Relaxed point defects in ZrO2 (P21/c)

Each is one defect in a periodic cell, named by the atoms that it adds and removes. Nearby atoms may have rearranged, and its site needn't be the most stable one. Unless it was free, the lattice is the bulk crystal's, which may come from another functional.

W in place of one Zr atom (O48WZr23, charge -2), loosely relaxed in r2SCAN:
72
Lattice="6.0163 -5.2254 -5.2712 6.0163 5.2254 -5.2712 3.4307 0 10.5131" pbc="T T T"
O 8.508 0.831 -7.045
Zr 10.306 -0.223 -6.813
Zr 7.344 2.408 -6.385
Zr 7.381 -2.878 -6.343
O 9.081 -1.754 -6.073
O 10.928 1.276 -5.351
O 6.282 -1.263 -5.155
O 11.429 -1.266 -5.161
O 6.418 3.948 -5.244
O 8.084 -3.477 -4.447
O 8.088 1.759 -4.444
Zr 4.747 -2.437 -4.157
Zr 9.777 -2.414 -4.184
Zr 9.794 2.882 -4.174
Zr 4.798 2.958 -4.184
Zr 12.061 0.226 -3.751
W 6.768 -4.985 -3.71
Zr 6.922 0.231 -3.749
O 8.674 -0.831 -3.459
O 5.363 1.354 -2.756
O 10.505 1.371 -2.752
O 5.173 -3.876 -2.67
O 5.861 -1.331 -2.523
O 10.994 -1.324 -2.511
O 5.919 3.861 -2.539
O 7.586 -4.366 -1.897
O 12.86 0.917 -1.861
O 2.553 0.86 -1.847
O 7.686 0.88 -1.82
Zr 14.607 -0.202 -1.562
Zr 4.272 -0.224 -1.55
Zr 9.408 -0.208 -1.539
Zr 6.473 -2.838 -1.119
Zr 6.482 2.402 -1.121
O 3.116 -1.774 -0.855
O 8.229 -1.74 -0.833
O 8.216 3.518 -0.824
O 4.925 1.269 -0.129
O 10.071 1.285 -0.139
O 5.417 -1.256 0.108
O 10.55 -1.257 0.114
O 7.279 -3.523 0.769
O 7.266 1.728 0.792
O 12.395 1.733 0.789
Zr 8.983 -2.392 1.087
Zr 8.99 2.855 1.072
Zr 6.06 0.241 1.513
Zr 11.234 0.22 1.548
O 7.768 -0.9 1.809
O 2.561 -0.828 1.762
O 7.782 4.339 1.814
O 12.9 -0.904 1.857
O 9.67 -3.894 2.477
O 4.489 1.359 2.51
O 9.625 1.353 2.493
O 10.096 -1.36 2.74
O 4.926 -1.317 2.73
O 10.143 3.885 2.674
O 6.832 0.906 3.417
Zr 3.348 -0.19 3.673
Zr 8.558 -0.228 3.729
Zr 5.633 -2.822 4.154
Zr 5.656 2.412 4.162
O 7.349 -1.712 4.442
O 7.378 3.552 4.449
O 9.158 -3.925 5.111
O 4.057 1.285 5.11
O 9.202 1.263 5.127
O 4.541 -1.245 5.341
O 6.415 1.776 6.049
Zr 5.26 0.239 6.741
O 6.968 -0.869 7.04

W in place of one Zr atom (O48WZr23, charge -1, atomic moments summing to 1 μB), relaxed in r2SCAN:
72
Lattice="6.0163 -5.2254 -5.2712 6.0163 5.2254 -5.2712 3.4307 0 10.5131" pbc="T T T"
O 8.506 0.843 -7.055
Zr 10.292 -0.219 -6.803
Zr 7.374 -2.859 -6.354
Zr 7.349 2.402 -6.368
O 9.087 -1.765 -6.09
O 10.919 1.271 -5.363
O 11.423 -1.269 -5.166
O 6.312 3.967 -5.162
O 6.274 -1.274 -5.149
O 8.111 -3.494 -4.451
O 8.084 1.755 -4.438
Zr 9.801 -2.413 -4.181
Zr 9.806 2.864 -4.166
W 6.856 -4.968 -3.687
Zr 6.926 0.221 -3.744
Zr 12.064 0.219 -3.748
O 8.671 -0.845 -3.465
O 5.353 1.359 -2.756
O 5.22 -3.892 -2.694
O 10.505 1.357 -2.748
O 5.832 -1.335 -2.518
O 10.989 -1.34 -2.517
O 5.886 3.888 -2.545
O 7.613 -4.379 -1.884
O 2.532 0.856 -1.832
O 7.675 0.866 -1.815
O 12.851 0.891 -1.843
Zr 4.257 -0.225 -1.53
Zr 9.407 -0.221 -1.538
Zr 14.585 -0.218 -1.544
Zr 6.468 -2.84 -1.123
Zr 6.488 2.402 -1.12
O 3.092 -1.765 -0.836
O 8.232 -1.761 -0.842
O 8.22 3.504 -0.828
O 4.932 1.265 -0.13
O 10.072 1.268 -0.128
O 5.415 -1.269 0.109
O 10.55 -1.272 0.112
O 7.265 -3.522 0.774
O 7.255 1.733 0.799
O 12.403 1.726 0.797
Zr 8.975 -2.402 1.087
Zr 8.979 2.842 1.085
Zr 6.058 0.228 1.512
Zr 11.219 0.217 1.532
O 7.778 -0.893 1.803
O 12.937 -0.888 1.816
O 2.588 -0.834 1.769
O 7.785 4.338 1.815
O 9.646 -3.891 2.499
O 4.484 1.348 2.514
O 9.628 1.347 2.497
O 10.111 -1.355 2.737
O 4.941 -1.332 2.74
O 10.129 3.879 2.716
O 6.82 0.879 3.431
Zr 3.377 -0.211 3.695
Zr 8.551 -0.231 3.725
Zr 5.633 -2.837 4.158
Zr 5.64 2.397 4.156
O 7.369 -1.745 4.437
O 7.37 3.505 4.446
O 4.053 1.264 5.126
O 9.203 1.263 5.127
O 9.219 -3.981 5.163
O 4.54 -1.265 5.359
O 6.394 1.749 6.063
Zr 8.156 -2.422 6.362
Zr 8.157 2.878 6.352
Zr 5.226 0.22 6.768
O 6.948 -0.879 7.051

W in place of one Zr atom (O96WZr47, charge +2), loosely relaxed in r2SCAN:
144
Lattice="-4.2926 10.4509 -5.2517 -4.2926 -10.4509 -5.2517 -6.8782 0 10.5326" pbc="T T T"
W -7.678 0.248 -8.979
O -9.155 1.273 -8.091
O -8.709 -1.266 -7.777
O -6.999 0.815 -7.149
O -6.935 -4.349 -7.048
Zr -10.369 -0.235 -6.753
Zr -8.11 -2.818 -6.333
Zr -8.116 2.423 -6.332
O -6.376 -1.73 -6.074
O -6.377 3.467 -6.07
O -4.538 -3.961 -5.36
O -9.684 1.279 -5.393
O -4.554 1.266 -5.365
O -4.524 6.534 -5.351
O -4.476 -9.218 -5.305
O -9.212 -1.267 -5.128
O -7.344 1.719 -4.458
O -7.36 -3.476 -4.429
O -7.352 6.977 -4.409
Zr -5.659 -7.594 -4.158
Zr -10.786 -2.392 -4.124
Zr -5.627 -2.399 -4.132
Zr -5.631 2.841 -4.13
Zr -5.634 8.065 -4.116
Zr -8.557 -4.997 -3.712
Zr -3.395 -5.012 -3.719
Zr -8.541 0.215 -3.718
Zr -3.396 0.22 -3.719
Zr -8.554 5.449 -3.702
Zr -3.398 5.451 -3.71
O -6.819 -6.085 -3.435
O -11.981 -0.87 -3.412
O -6.806 -0.873 -3.43
O -6.819 4.356 -3.43
O -10.128 -3.877 -2.713
O -4.958 -3.884 -2.725
O -10.118 1.343 -2.735
O -4.962 1.352 -2.727
O -4.966 6.607 -2.712
O -4.516 -6.6 -2.5
O -9.639 -1.339 -2.496
O -4.475 -1.345 -2.492
O -9.649 3.883 -2.485
O -4.487 3.898 -2.497
O -2.635 -4.359 -1.796
O -7.796 -4.344 -1.793
O -12.957 0.889 -1.768
O -7.787 0.88 -1.803
O -2.634 0.881 -1.802
O -7.799 6.103 -1.788
Zr -6.072 -5.435 -1.504
Zr -11.213 -0.208 -1.51
Zr -6.06 -0.219 -1.505
Zr -6.069 5.013 -1.499
Zr -8.975 -2.821 -1.082
Zr -3.812 -2.828 -1.08
Zr -8.972 2.392 -1.089
Zr -3.836 2.402 -1.09
Zr -8.992 7.618 -1.078
O -7.256 -6.951 -0.789
O -2.024 -1.752 -0.791
O -12.402 -1.73 -0.78
O -7.245 -1.733 -0.792
O -7.251 3.49 -0.794
O -2.078 3.475 -0.814
O -7.251 8.717 -0.794
O -5.385 -3.952 -0.096
O -10.574 -3.934 -0.08
O -10.57 1.278 -0.088
O -5.397 1.271 -0.094
O -10.561 6.489 -0.089
O -5.4 6.498 -0.092
O -10.079 -6.481 0.135
O -4.91 -6.495 0.13
O -10.079 -1.259 0.139
O -4.906 -1.269 0.136
O -10.083 3.956 0.149
O -4.917 3.957 0.133
O -8.227 -8.717 0.838
O -8.224 -3.488 0.837
O -8.235 1.742 0.839
O -3.057 1.728 0.82
O -8.229 6.974 0.841
O -13.384 -3.461 0.862
O -13.447 1.608 0.926
Zr -6.498 -7.618 1.119
Zr -11.643 -2.417 1.102
Zr -6.494 -2.391 1.125
Zr -6.496 2.832 1.125
Zr -11.601 2.851 1.151
Zr -9.406 -5.001 1.548
Zr -9.411 0.222 1.545
Zr -4.261 0.221 1.547
Zr -9.403 5.455 1.546
O -7.697 -0.88 1.842
O -2.521 -0.88 1.844
O -13.003 -0.814 1.793
O -7.678 4.358 1.836
O -7.693 -6.115 1.855
O -12.854 4.305 1.862
O -10.984 -3.88 2.538
O -5.844 -3.884 2.538
O -11.023 1.341 2.538
O -5.831 1.342 2.537
O -10.988 6.561 2.542
O -10.61 -1.335 2.746
O -10.509 -6.572 2.764
O -5.358 -1.34 2.769
O -10.501 3.88 2.765
O -5.351 3.884 2.761
O -10.517 9.108 2.81
O -3.474 0.9 3.447
O -8.671 -4.364 3.48
O -8.686 0.863 3.471
O -8.658 6.109 3.473
Zr -6.919 5.008 3.749
Zr -6.939 -5.452 3.759
Zr -12.082 -5.434 3.756
Zr -12.075 -0.207 3.789
Zr -6.937 -0.218 3.758
Zr -12.072 5.019 3.767
Zr -9.863 -8.036 4.144
Zr -9.849 -2.833 4.18
Zr -9.84 2.398 4.184
Zr -4.69 2.397 4.174
Zr -9.82 7.609 4.174
O -8.136 -6.995 4.516
O -8.127 -1.742 4.466
O -8.115 3.488 4.457
O -6.27 1.271 5.167
O -10.929 -6.508 5.402
O -10.933 -1.265 5.4
O -5.796 -1.269 5.406
O -10.947 3.973 5.401
O -10.855 9.321 5.526
O -9.092 -3.498 6.1
O -9.104 1.749 6.099
Zr -7.362 -2.401 6.388
Zr -7.366 2.838 6.371
Zr -5.121 0.221 6.806
O -8.54 -0.871 7.098
O -8.541 4.369 7.087
O -6.709 1.354 7.804
Zr -7.802 -0.203 8.999

W in place of one Zr atom (O96WZr47, atomic moments summing to 1.9 μB), relaxed in r2SCAN:
144
Lattice="-4.2926 10.4509 -5.2517 -4.2926 -10.4509 -5.2517 -6.8782 0 10.5326" pbc="T T T"
W -7.712 0.221 -8.945
O -8.736 -1.315 -7.781
O -6.926 -4.353 -7.056
O -6.948 0.878 -7.141
Zr -10.347 -0.217 -6.771
Zr -8.105 -2.826 -6.351
Zr -8.115 2.401 -6.357
O -6.382 -1.724 -6.069
O -6.375 3.479 -6.074
O -4.535 -3.958 -5.368
O -9.687 1.275 -5.363
O -4.542 1.265 -5.377
O -4.532 6.501 -5.367
O -4.517 -9.218 -5.301
O -9.205 -1.268 -5.137
O -7.341 1.717 -4.463
O -7.354 -3.482 -4.433
O -7.348 6.969 -4.429
Zr -5.624 2.83 -4.15
Zr -5.62 -7.623 -4.139
Zr -10.783 -2.395 -4.14
Zr -5.623 -2.39 -4.146
Zr -5.607 8.082 -4.145
Zr -8.541 -5.003 -3.717
Zr -3.388 -5.004 -3.727
Zr -8.543 0.219 -3.722
Zr -3.385 0.216 -3.725
Zr -3.391 5.447 -3.725
Zr -8.538 5.451 -3.72
O -6.809 -6.095 -3.436
O -11.965 -0.871 -3.431
O -6.81 -0.873 -3.434
O -6.81 4.348 -3.437
O -4.972 -9.122 -2.737
O -10.119 -3.88 -2.726
O -4.963 -3.879 -2.735
O -10.115 1.347 -2.731
O -4.957 1.345 -2.738
O -4.959 6.589 -2.732
O -4.485 -6.573 -2.505
O -9.636 -1.343 -2.501
O -4.479 -1.344 -2.503
O -9.639 3.885 -2.497
O -4.482 3.885 -2.504
O -2.635 -4.351 -1.806
O -7.79 -4.348 -1.798
O -12.936 0.873 -1.796
O -7.785 0.881 -1.807
O -2.628 0.872 -1.799
O -7.789 6.097 -1.799
Zr -6.06 -5.439 -1.515
Zr -11.21 -0.218 -1.507
Zr -6.057 -0.218 -1.516
Zr -6.056 5.008 -1.515
Zr -8.979 -2.829 -1.084
Zr -3.813 -2.831 -1.09
Zr -8.974 2.399 -1.088
Zr -3.816 2.392 -1.094
Zr -8.975 7.619 -1.087
O -7.244 -6.96 -0.804
O -12.385 -1.753 -0.806
O -7.245 -1.735 -0.802
O -2.071 -1.738 -0.808
O -7.242 3.491 -0.802
O -2.075 3.471 -0.814
O -7.241 8.707 -0.808
O -10.555 -3.953 -0.093
O -5.39 -3.953 -0.105
O -10.543 1.27 -0.1
O -5.395 1.27 -0.106
O -10.553 6.494 -0.098
O -5.391 6.495 -0.107
O -10.072 -6.492 0.139
O -4.909 -6.492 0.121
O -10.068 -1.266 0.136
O -4.912 -1.267 0.127
O -10.075 3.956 0.133
O -4.91 3.959 0.126
O -8.222 -8.707 0.834
O -13.374 -3.495 0.838
O -8.221 -3.487 0.833
O -8.217 1.74 0.83
O -3.068 1.742 0.828
O -8.222 6.963 0.832
O -13.384 1.719 0.852
Zr -6.488 -7.615 1.114
Zr -11.666 -2.382 1.121
Zr -6.49 -2.392 1.117
Zr -11.668 2.816 1.129
Zr -6.487 2.835 1.117
Zr -9.411 -5.004 1.548
Zr -9.406 0.223 1.54
Zr -4.252 0.222 1.538
Zr -9.411 5.441 1.542
O -7.675 -6.097 1.83
O -12.891 -0.858 1.805
O -7.679 -0.874 1.829
O -2.524 -0.877 1.826
O -12.828 4.363 1.836
O -7.675 4.352 1.827
O -10.983 -3.876 2.535
O -5.825 -3.88 2.524
O -10.983 1.342 2.534
O -5.828 1.346 2.53
O -10.984 6.571 2.533
O -10.499 -6.574 2.771
O -10.541 -1.334 2.758
O -5.35 -1.342 2.756
O -10.503 3.878 2.767
O -5.345 3.884 2.757
O -10.5 9.107 2.764
O -8.658 -4.353 3.47
O -8.656 0.872 3.463
O -3.497 0.877 3.458
O -8.657 6.094 3.464
Zr -6.923 -5.446 3.748
Zr -12.08 -0.21 3.739
Zr -6.923 -0.217 3.749
Zr -6.923 5.009 3.748
Zr -12.07 -5.45 3.757
Zr -12.072 5.01 3.756
Zr -9.831 -8.078 4.199
Zr -9.846 -2.828 4.174
Zr -9.837 2.395 4.175
Zr -4.685 2.397 4.169
Zr -9.836 7.624 4.174
O -8.113 -6.974 4.463
O -8.113 -1.738 4.455
O -8.105 3.484 4.461
O -6.261 1.27 5.165
O -10.931 -6.498 5.403
O -10.931 -1.265 5.393
O -5.779 -1.268 5.386
O -10.932 3.959 5.398
O -10.893 9.199 5.404
O -9.089 -3.481 6.092
O -9.088 1.742 6.098
Zr -7.354 -2.392 6.375
Zr -7.351 2.832 6.386
Zr -5.113 0.221 6.799
O -8.534 -0.875 7.095
O -8.536 4.352 7.091
O -6.695 1.342 7.812
Zr -7.77 -0.22 9.02

W in place of one Zr atom (O96WZr47, charge +1, atomic moments summing to 0.9 μB), relaxed in r2SCAN:
144
Lattice="-4.2926 10.4509 -5.2517 -4.2926 -10.4509 -5.2517 -6.8782 0 10.5326" pbc="T T T"
W -7.674 0.254 -8.956
O -9.181 1.302 -8.04
O -8.729 -1.291 -7.773
O -6.928 -4.35 -7.054
O -6.971 0.844 -7.141
Zr -10.355 -0.227 -6.767
Zr -8.107 -2.823 -6.344
Zr -8.115 2.415 -6.34
O -6.379 -1.726 -6.065
O -6.376 3.468 -6.074
O -4.538 -3.96 -5.364
O -9.686 1.279 -5.381
O -4.552 1.258 -5.374
O -4.532 6.513 -5.364
O -4.497 -9.219 -5.306
O -9.211 -1.269 -5.133
O -7.344 1.718 -4.459
O -7.358 -3.481 -4.43
O -7.342 6.976 -4.418
Zr -5.64 -7.609 -4.15
Zr -10.786 -2.394 -4.133
Zr -5.625 -2.396 -4.137
Zr -5.626 2.832 -4.141
Zr -5.605 8.085 -4.131
Zr -8.549 -5.003 -3.717
Zr -3.394 -5.009 -3.725
Zr -8.542 0.215 -3.722
Zr -3.39 0.215 -3.721
Zr -3.397 5.448 -3.719
Zr -8.54 5.453 -3.712
O -6.813 -6.093 -3.435
O -11.974 -0.872 -3.421
O -6.809 -0.874 -3.432
O -6.811 4.351 -3.435
O -10.123 -3.879 -2.722
O -4.959 -3.884 -2.73
O -10.117 1.341 -2.733
O -4.959 1.347 -2.733
O -4.962 6.599 -2.725
O -4.502 -6.589 -2.5
O -9.64 -1.341 -2.497
O -4.476 -1.347 -2.496
O -9.647 3.884 -2.49
O -4.486 3.887 -2.501
O -2.635 -4.359 -1.804
O -7.794 -4.347 -1.796
O -12.951 0.881 -1.778
O -7.789 0.878 -1.805
O -2.625 0.874 -1.801
O -7.794 6.102 -1.794
Zr -6.065 -5.436 -1.509
Zr -11.216 -0.215 -1.508
Zr -6.058 -0.22 -1.511
Zr -6.062 5.011 -1.509
Zr -8.978 -2.826 -1.083
Zr -3.806 -2.83 -1.082
Zr -8.976 2.394 -1.089
Zr -3.825 2.393 -1.094
Zr -8.983 7.621 -1.085
O -7.248 -6.956 -0.797
O -12.392 -1.746 -0.796
O -7.246 -1.735 -0.797
O -2.041 -1.743 -0.798
O -7.247 3.489 -0.8
O -2.077 3.473 -0.81
O -7.244 8.717 -0.801
O -5.385 -3.952 -0.1
O -10.564 -3.945 -0.088
O -10.569 1.275 -0.092
O -5.396 1.27 -0.102
O -10.557 6.49 -0.095
O -5.395 6.498 -0.102
O -10.078 -6.489 0.137
O -4.911 -6.495 0.127
O -10.079 -1.264 0.139
O -4.909 -1.268 0.131
O -10.087 3.948 0.146
O -4.915 3.956 0.127
O -8.227 -8.714 0.836
O -13.371 -3.5 0.837
O -8.224 -3.488 0.835
O -8.23 1.74 0.833
O -3.06 1.736 0.824
O -8.227 6.969 0.834
O -13.448 1.669 0.887
Zr -6.496 -7.618 1.118
Zr -11.666 -2.399 1.111
Zr -6.492 -2.394 1.121
Zr -11.632 2.835 1.143
Zr -6.493 2.832 1.119
Zr -9.411 -5.004 1.546
Zr -9.412 0.221 1.541
Zr -4.256 0.221 1.542
Zr -9.405 5.448 1.542
O -7.687 -6.109 1.843
O -12.973 -0.88 1.813
O -7.689 -0.877 1.834
O -2.522 -0.877 1.834
O -12.848 4.318 1.846
O -7.678 4.353 1.83
O -10.988 -3.877 2.532
O -5.834 -3.885 2.532
O -11.013 1.338 2.531
O -5.83 1.342 2.533
O -10.987 6.562 2.536
O -10.505 -6.574 2.768
O -10.579 -1.334 2.752
O -5.354 -1.339 2.761
O -10.507 3.873 2.759
O -5.349 3.883 2.758
O -10.509 9.105 2.784
O -3.482 0.893 3.449
O -8.667 -4.361 3.474
O -8.675 0.865 3.465
O -8.657 6.1 3.461
Zr -6.923 5.008 3.747
Zr -6.935 -5.452 3.754
Zr -12.077 -5.441 3.755
Zr -12.079 -0.217 3.765
Zr -6.931 -0.219 3.754
Zr -12.075 5.01 3.759
Zr -9.856 -8.057 4.161
Zr -9.849 -2.833 4.176
Zr -9.844 2.392 4.177
Zr -4.687 2.398 4.17
Zr -9.831 7.617 4.176
O -8.128 -6.991 4.493
O -8.122 -1.741 4.46
O -8.114 3.484 4.458
O -6.265 1.27 5.164
O -10.932 -6.504 5.4
O -10.934 -1.266 5.395
O -5.789 -1.27 5.396
O -10.939 3.964 5.397
O -10.84 9.241 5.462
O -9.091 -3.495 6.095
O -9.097 1.742 6.095
Zr -7.361 -2.398 6.382
Zr -7.362 2.835 6.377
Zr -5.119 0.219 6.803
O -8.538 -0.874 7.101
O -8.544 4.355 7.092
O -6.703 1.349 7.806
Zr -7.777 -0.215 9.016

Pt in place of one Zr atom (O48PtZr23, charge -2), loosely relaxed in r2SCAN:
72
Lattice="6.0163 -5.2254 -5.2712 6.0163 5.2254 -5.2712 3.4307 0 10.5131" pbc="T T T"
O 8.483 0.794 -7.06
Zr 10.346 -0.195 -6.847
Zr 7.417 -2.829 -6.352
Zr 7.364 2.358 -6.392
O 9.105 -1.712 -6.085
O 10.93 1.255 -5.322
O 6.262 -1.282 -5.163
O 6.2 3.803 -5.2
O 11.461 -1.252 -5.143
O 8.096 1.775 -4.442
O 8.085 -3.275 -4.346
Zr 9.869 -2.348 -4.175
Zr 9.852 2.836 -4.187
Zr 4.724 -2.451 -4.117
Zr 6.931 0.204 -3.767
Zr 12.076 0.241 -3.735
O 8.716 -0.794 -3.476
O 5.36 1.272 -2.786
O 10.503 1.361 -2.731
O 5.126 -3.757 -2.597
O 5.887 -1.329 -2.545
O 10.998 -1.329 -2.516
O 5.689 3.736 -2.457
O 2.626 0.948 -1.898
O 7.669 0.857 -1.82
O 12.832 0.855 -1.808
O 7.654 -4.365 -1.613
Zr 14.571 -0.251 -1.567
Zr 4.274 -0.239 -1.561
Zr 9.399 -0.22 -1.532
Zr 6.477 -2.873 -1.138
Zr 6.477 2.383 -1.13
O 3.11 -1.8 -0.882
O 8.248 3.43 -0.882
O 8.237 -1.743 -0.834
O 4.907 1.271 -0.131
O 10.058 1.262 -0.126
O 5.411 -1.258 0.088
O 10.558 -1.273 0.107
Pt 1.201 0.189 0.733
O 7.235 1.751 0.826
O 12.366 1.755 0.813
O 7.209 -3.421 0.888
Zr 8.973 -2.408 1.088
Zr 8.981 2.828 1.063
Zr 6.048 0.213 1.515
Zr 11.214 0.213 1.516
O 2.721 -0.762 1.662
O 7.805 -0.853 1.784
O 12.922 -0.876 1.765
O 7.816 4.368 1.779
O 9.673 -3.911 2.491
O 9.619 1.344 2.487
O 4.496 1.371 2.504
O 10.11 -1.375 2.732
O 4.957 -1.344 2.714
O 10.15 3.868 2.709
O 6.803 0.847 3.441
Zr 3.287 -0.172 3.67
Zr 8.542 -0.248 3.725
Zr 5.628 2.381 4.147
Zr 5.623 -2.818 4.152
O 7.365 -1.767 4.416
O 7.343 3.476 4.414
O 9.142 -3.956 5.097
O 9.211 1.226 5.115
O 4.054 1.265 5.134
O 4.532 -1.266 5.349
O 6.391 1.719 6.035
Zr 8.114 2.83 6.388
Zr 5.213 0.21 6.756
O 6.946 -0.897 7.045

Pt in place of one Zr atom (O48PtZr23, charge -4), loosely relaxed in r2SCAN:
72
Lattice="6.0163 -5.2254 -5.2712 6.0163 5.2254 -5.2712 3.4307 0 10.5131" pbc="T T T"
O 8.45 0.797 -7.059
Zr 10.322 -0.212 -6.828
Zr 7.343 2.423 -6.367
O 9.089 -1.726 -6.155
O 10.889 1.21 -5.295
O 6.193 3.857 -5.304
O 6.311 -1.284 -5.179
O 11.422 -1.311 -5.133
O 8.212 -3.521 -4.76
O 8.081 1.755 -4.445
Zr 4.773 -2.491 -4.16
Zr 9.798 -2.417 -4.212
Zr 9.847 2.826 -4.156
Zr 6.918 0.199 -3.768
Zr 12.087 0.219 -3.764
O 8.686 -0.84 -3.495
Pt 7.644 -4.072 -2.996
O 5.356 1.31 -2.801
O 10.48 1.342 -2.719
O 4.991 -3.725 -2.559
O 5.851 -1.299 -2.549
O 10.979 -1.323 -2.522
O 5.703 3.763 -2.471
O 2.556 0.868 -1.939
O 7.655 0.823 -1.816
O 12.802 0.81 -1.807
Zr 4.256 -0.24 -1.59
Zr 9.406 -0.23 -1.543
Zr 14.615 -0.217 -1.537
O 7.377 -4.679 -1.092
Zr 6.431 -2.845 -1.068
Zr 6.473 2.39 -1.145
O 3.089 -1.766 -0.859
O 8.305 3.32 -0.878
O 8.216 -1.745 -0.803
O 4.932 1.247 -0.175
O 10.072 1.247 -0.118
O 5.383 -1.252 0.084
O 10.556 -1.268 0.088
O 7.233 1.766 0.827
O 12.386 1.757 0.794
O 7.126 -3.294 1.032
Zr 8.957 -2.396 1.073
Zr 8.989 2.825 1.069
Zr 6.077 0.208 1.506
Zr 11.226 0.228 1.517
O 12.934 -0.851 1.737
O 7.832 4.386 1.749
O 7.861 -0.788 1.766
O 2.771 -0.966 1.854
O 9.669 -3.911 2.41
O 4.622 1.358 2.462
O 9.62 1.371 2.496
O 5.09 -1.356 2.745
O 10.106 -1.359 2.686
O 10.171 3.89 2.667
O 6.856 0.869 3.451
Zr 3.301 -0.257 3.682
Zr 8.559 -0.231 3.724
Zr 10.778 -2.865 4.05
Zr 5.656 -2.843 4.133
Zr 5.642 2.396 4.122
O 7.372 -1.737 4.395
O 7.311 3.522 4.394
O 9.111 -3.84 4.952
O 9.201 1.226 5.125
O 4.062 1.277 5.084
O 4.546 -1.281 5.341
O 6.412 1.753 6.028
Zr 8.178 2.896 6.327
Zr 5.245 0.207 6.694
O 6.968 -0.896 6.991

Pt in place of one Zr atom (O48PtZr23, charge -3, atomic moments summing to 0.9 μB), loosely relaxed in r2SCAN:
72
Lattice="6.0163 -5.2254 -5.2712 6.0163 5.2254 -5.2712 3.4307 0 10.5131" pbc="T T T"
O 8.482 0.782 -7.058
Zr 10.347 -0.207 -6.848
Zr 7.374 2.368 -6.395
Zr 7.396 -2.871 -6.316
O 9.108 -1.717 -6.093
O 10.951 1.232 -5.327
O 6.163 3.756 -5.259
O 6.27 -1.265 -5.162
O 11.468 -1.264 -5.147
O 8.091 -3.278 -4.362
O 8.1 1.775 -4.448
Zr 9.856 -2.357 -4.188
Zr 9.874 2.829 -4.175
Zr 4.725 -2.454 -4.126
Zr 6.932 0.208 -3.774
Zr 12.086 0.232 -3.731
O 8.715 -0.791 -3.48
O 5.367 1.274 -2.792
O 10.493 1.354 -2.734
O 5.133 -3.763 -2.597
O 5.895 -1.329 -2.545
O 10.992 -1.331 -2.525
O 5.693 3.734 -2.467
O 2.652 0.97 -1.935
O 7.669 0.851 -1.814
O 12.808 0.854 -1.812
O 7.664 -4.376 -1.584
Zr 4.27 -0.239 -1.57
Zr 9.4 -0.22 -1.534
Zr 14.6 -0.215 -1.534
Zr 6.479 -2.881 -1.142
Zr 6.476 2.382 -1.132
O 3.141 -1.824 -0.893
O 8.24 3.422 -0.863
O 8.245 -1.754 -0.843
O 4.913 1.263 -0.134
O 10.049 1.26 -0.125
O 5.422 -1.263 0.085
O 10.558 -1.268 0.103
Pt 1.225 0.137 0.63
O 7.232 1.758 0.829
O 12.341 1.771 0.833
O 7.209 -3.412 0.899
Zr 8.982 -2.414 1.086
Zr 8.979 2.833 1.072
Zr 6.055 0.207 1.515
Zr 11.21 0.21 1.518
O 2.787 -0.853 1.766
O 12.922 -0.872 1.761
O 7.823 -0.84 1.768
O 7.828 4.377 1.793
O 9.681 -3.926 2.47
O 9.625 1.35 2.49
O 4.497 1.36 2.496
O 5.049 -1.357 2.726
O 10.102 -1.388 2.729
O 10.172 3.872 2.697
O 6.826 0.879 3.418
Zr 3.298 -0.199 3.667
Zr 8.547 -0.25 3.724
Zr 5.634 2.386 4.134
Zr 5.632 -2.821 4.157
O 7.314 -1.69 4.436
O 7.308 3.514 4.42
O 8.956 -3.79 4.995
O 9.21 1.217 5.112
O 4.069 1.276 5.131
O 4.514 -1.263 5.344
O 6.406 1.714 6.013
Zr 8.108 2.83 6.372
Zr 5.22 0.209 6.747
O 6.949 -0.886 7.045
